Relaxed surfaces of MgMn4N5 (I4/m)

Miller indices refer to the conventional cell with roughly a = 6.7 Å, c = 4.2 Å. A slab's termination, or an adsorbate's site, needn't be the most stable one. Unless it was free, the lattice is the bulk crystal's, which may come from another functional.

A (001) slab with H added as an adsorbate (1 H, 10 Mg, 40 Mn and 50 N atoms, net moment 0.1 μB), relaxed in r2SCAN with the first 60 atoms held:
101
Lattice="9.3186 0 0 -0.0585 9.3443 0 0 0 22.7585" pbc="T T F"
Mg 0 0 5.896
N 4.659 0 5.878
Mn 6.489 0.937 5.918
Mn 3.723 1.834 5.946
Mn 0.907 2.838 5.946
Mn 7.459 3.735 5.918
N -0.029 4.672 5.878
Mg 4.63 4.672 5.896
Mn 1.801 5.609 5.918
Mn 8.353 6.507 5.946
Mn 5.537 7.51 5.946
Mn 2.771 8.408 5.918
N 1.919 0.952 6.012
N 8.346 1.945 5.992
N 5.603 2.728 5.992
N 2.711 3.72 6.012
N 6.549 5.624 6.012
N 3.657 6.617 5.992
N 0.914 7.4 5.992
N 7.342 8.392 6.012
N 0 0 8.024
Mg 4.659 0 8.026
Mn 1.857 0.935 8.026
Mn 8.385 1.823 8.031
Mn 5.564 2.85 8.031
Mn 2.773 3.737 8.026
Mg -0.029 4.672 8.026
N 4.63 4.672 8.024
Mn 6.487 5.607 8.026
Mn 3.696 6.495 8.031
Mn 0.875 7.522 8.031
Mn 7.403 8.409 8.026
N 6.603 0.917 8.105
N 3.724 1.955 8.099
N 0.906 2.717 8.099
N 7.346 3.755 8.105
N 1.914 5.589 8.105
N 8.354 6.627 8.099
N 5.536 7.389 8.099
N 2.657 8.427 8.105
Mg 0 0 10.129
N 4.659 0 10.129
N 1.929 0.932 10.129
Mn 6.521 0.925 10.129
Mn 3.735 1.841 10.129
N 8.371 1.949 10.129
N 5.578 2.723 10.129
Mn 0.895 2.831 10.129
N 2.701 3.74 10.129
Mn 7.427 3.747 10.129
N -0.029 4.672 10.129
Mg 4.63 4.672 10.129
Mn 1.833 5.597 10.129
N 6.559 5.604 10.129
Mn 8.365 6.513 10.129
N 3.682 6.621 10.129
N 0.889 7.396 10.129
Mn 5.525 7.504 10.129
Mn 2.739 8.419 10.129
N 7.331 8.412 10.129
N 0 0 12.23
Mg 4.659 0 12.237
Mn 1.861 0.925 12.22
N 6.603 0.914 12.152
Mn 8.387 1.819 12.23
N 3.727 1.956 12.159
N 0.901 2.729 12.176
Mn 5.563 2.849 12.222
Mn 2.779 3.734 12.237
N 7.359 3.761 12.169
Mg -0.029 4.672 12.24
N 4.63 4.672 12.23
N 1.901 5.584 12.169
Mn 6.481 5.611 12.237
Mn 3.697 6.495 12.222
N 8.359 6.616 12.176
N 5.533 7.388 12.159
Mn 0.873 7.525 12.23
N 2.657 8.43 12.152
Mn 7.399 8.419 12.22
N 1.917 0.951 14.247
N 7.343 8.393 14.247
Mn 3.734 1.836 14.322
N 8.349 1.932 14.283
Mn 0.955 2.745 14.289
N 5.597 2.728 14.279
N 2.723 3.723 14.252
Mn 7.37 3.686 14.318
N 6.537 5.621 14.252
Mn 1.89 5.658 14.318
N 3.663 6.616 14.279
Mn 8.305 6.599 14.289
N 0.911 7.413 14.283
Mn 5.526 7.508 14.322
Mg 0 0 14.361
N 4.659 0 14.39
Mn 6.491 0.925 14.357
Mg 4.63 4.672 14.362
Mn 2.769 8.419 14.357
N -0.029 4.672 14.558
H -0.029 4.672 15.583

A (001) slab (10 Mg, 40 Mn and 50 N atoms), relaxed in r2SCAN with the first 60 atoms held:
100
Lattice="9.3186 0 0 -0.0585 9.3443 0 0 0 22.7585" pbc="T T F"
Mg 0 0 5.896
N 4.659 0 5.878
Mn 6.489 0.937 5.918
Mn 3.723 1.834 5.946
Mn 0.907 2.838 5.946
Mn 7.459 3.735 5.918
N -0.029 4.672 5.878
Mg 4.63 4.672 5.896
Mn 1.801 5.609 5.918
Mn 8.353 6.507 5.946
Mn 5.537 7.51 5.946
Mn 2.771 8.408 5.918
N 1.919 0.952 6.012
N 8.346 1.945 5.992
N 5.603 2.728 5.992
N 2.711 3.72 6.012
N 6.549 5.624 6.012
N 3.657 6.617 5.992
N 0.914 7.4 5.992
N 7.342 8.392 6.012
N 0 0 8.024
Mg 4.659 0 8.026
Mn 1.857 0.935 8.026
Mn 8.385 1.823 8.031
Mn 5.564 2.85 8.031
Mn 2.773 3.737 8.026
Mg -0.029 4.672 8.026
N 4.63 4.672 8.024
Mn 6.487 5.607 8.026
Mn 3.696 6.495 8.031
Mn 0.875 7.522 8.031
Mn 7.403 8.409 8.026
N 6.603 0.917 8.105
N 3.724 1.955 8.099
N 0.906 2.717 8.099
N 7.346 3.755 8.105
N 1.914 5.589 8.105
N 8.354 6.627 8.099
N 5.536 7.389 8.099
N 2.657 8.427 8.105
Mg 0 0 10.129
N 4.659 0 10.129
N 1.929 0.932 10.129
Mn 6.521 0.925 10.129
Mn 3.735 1.841 10.129
N 8.371 1.949 10.129
N 5.578 2.723 10.129
Mn 0.895 2.831 10.129
N 2.701 3.74 10.129
Mn 7.427 3.747 10.129
N -0.029 4.672 10.129
Mg 4.63 4.672 10.129
Mn 1.833 5.597 10.129
N 6.559 5.604 10.129
Mn 8.365 6.513 10.129
N 3.682 6.621 10.129
N 0.889 7.396 10.129
Mn 5.525 7.504 10.129
Mn 2.739 8.419 10.129
N 7.331 8.412 10.129
N 0 0 12.234
Mg 4.659 0 12.233
Mn 1.856 0.935 12.234
N 6.602 0.917 12.153
Mn 8.384 1.822 12.228
N 3.723 1.955 12.16
N 0.906 2.717 12.161
Mn 5.562 2.851 12.228
Mn 2.771 3.737 12.234
N 7.346 3.754 12.152
Mg -0.029 4.672 12.231
N 4.63 4.672 12.234
N 1.914 5.59 12.152
Mn 6.489 5.607 12.234
Mn 3.698 6.493 12.228
N 8.355 6.627 12.161
N 5.537 7.39 12.16
Mn 0.876 7.522 12.228
N 2.658 8.427 12.153
Mn 7.404 8.409 12.234
N 1.919 0.953 14.247
N 2.711 3.721 14.248
N 6.549 5.624 14.248
N 7.342 8.392 14.247
Mn 6.489 0.937 14.342
Mn 3.723 1.834 14.313
N 8.346 1.944 14.268
N 5.604 2.729 14.268
Mn 0.908 2.837 14.314
Mn 7.461 3.736 14.341
Mn 1.799 5.609 14.341
Mn 8.352 6.508 14.314
N 3.656 6.616 14.268
N 0.914 7.4 14.268
Mn 5.537 7.51 14.313
Mn 2.771 8.407 14.342
Mg 0 0 14.363
N 4.659 0 14.383
N -0.029 4.672 14.381
Mg 4.63 4.672 14.364
